Relaxed structures from a DFT study of an adlayer of BH on Rh(211)

They can include metastable forms and reference structures, such as a clean host or a free molecule. Learned potentials proposed many of the starting structures, and made any amorphous part.

A slab (B25H25Rh72), relaxed in rev-vdW-DF2 with the first 36 atoms held:
122
Lattice="10.4379 0 0 -2.0876 10.227 0 0 0 25" pbc="T T F"
Rh 9.394 0.852 6
Rh 7.307 2.557 6
Rh 5.219 4.261 6
Rh 3.131 5.966 6
Rh 1.044 7.67 6
Rh -1.044 9.375 6
Rh 3.479 0 6.778
Rh 1.392 1.704 6.778
Rh -0.696 3.409 6.778
Rh 7.654 5.114 6.778
Rh 5.567 6.818 6.778
Rh 3.479 8.523 6.778
Rh 5.915 0.852 7.556
Rh 3.827 2.557 7.556
Rh 1.74 4.261 7.556
Rh -0.348 5.966 7.556
Rh 8.002 7.67 7.556
Rh 5.915 9.375 7.556
Rh 0 0 8.334
Rh 8.35 1.704 8.334
Rh 6.263 3.409 8.334
Rh 4.175 5.114 8.334
Rh 2.088 6.818 8.334
Rh 0 8.523 8.334
Rh 2.436 0.852 9.112
Rh 0.348 2.557 9.112
Rh 8.698 4.261 9.112
Rh 6.611 5.966 9.112
Rh 4.523 7.67 9.112
Rh 2.436 9.375 9.112
Rh 6.959 0 9.89
Rh 4.871 1.704 9.89
Rh 2.783 3.409 9.89
Rh 0.696 5.114 9.89
Rh -1.392 6.818 9.89
Rh 6.959 8.523 9.89
Rh 9.394 0.843 10.618
Rh 7.301 2.552 10.602
Rh 5.211 4.258 10.614
Rh 3.128 5.955 10.629
Rh 1.046 7.653 10.605
Rh -1.051 9.376 10.617
Rh 3.481 0.014 11.449
Rh -0.676 3.396 11.444
Rh 7.649 5.115 11.435
Rh 1.371 1.709 11.494
Rh 5.574 6.832 11.463
Rh 3.468 8.522 11.478
Rh 5.909 0.855 12.188
Rh 3.815 2.571 12.214
Rh 1.754 4.262 12.223
Rh -0.337 5.958 12.182
Rh 7.995 7.668 12.181
Rh 5.911 9.36 12.187
Rh 0.039 8.514 12.942
Rh 8.359 1.706 12.964
Rh 6.262 3.415 12.971
Rh 4.232 5.168 12.969
Rh 2.126 6.812 13.044
Rh 8.292 10.206 13.064
Rh 8.706 4.227 13.782
Rh 2.369 0.765 13.853
Rh 2.421 9.434 13.879
Rh 6.651 5.966 13.978
Rh 4.554 7.71 14.034
Rh 0.421 2.546 14.085
B 7.12 2.356 14.533
B -1.015 9.303 14.517
B 9.194 0.762 14.605
B 5.22 4.191 14.585
B 3.152 5.939 14.64
B 0.923 7.503 14.559
Rh -1.207 6.84 14.669
Rh 7.013 0.145 14.759
Rh 4.904 1.852 14.799
Rh 3.053 3.759 14.923
Rh 0.888 5.289 15.023
Rh 7.072 8.71 15.146
B -0.586 3.817 15.368
B 8.003 5.155 15.465
B 3.406 8.795 15.55
B 5.716 6.954 15.604
B 3.177 0.979 15.749
H 7.444 2.789 15.737
H 1.161 8.043 15.733
H 9.449 1.283 15.775
B 1.484 1.429 15.835
H 5.695 4.457 15.771
H 3.39 6.415 15.849
B 7.523 6.778 15.887
H -0.638 9.407 15.878
B 1.289 3.15 15.982
B -1.419 8.403 15.989
B 4.64 0.127 16.062
B 6.611 1.789 16.082
B 4.763 3.544 16.131
B 0.385 7.015 16.12
B 5.131 8.689 16.078
B 8.614 0.287 16.162
B 2.659 5.373 16.205
H 7.753 4.644 16.54
H 3.018 8.146 16.5
H 1.276 10.162 16.505
H 0.798 0.749 16.561
B 2.682 2.374 16.632
H 9.461 3.583 16.643
H 5.338 6.465 16.65
B 0.127 4.283 16.86
B 7.693 8.128 17.125
H 5.119 0.066 17.167
H 8.661 0.495 17.336
H 6.694 1.863 17.27
H 0.874 3.338 17.283
H 4.92 3.653 17.309
H 7.67 6.821 17.267
H 0.459 7.166 17.306
H -1.417 8.356 17.305
H 5.02 8.648 17.274
H 2.751 5.439 17.395
H 2.949 2.491 17.794
H -0.1 4.92 17.844
H 7.212 8.574 18.116
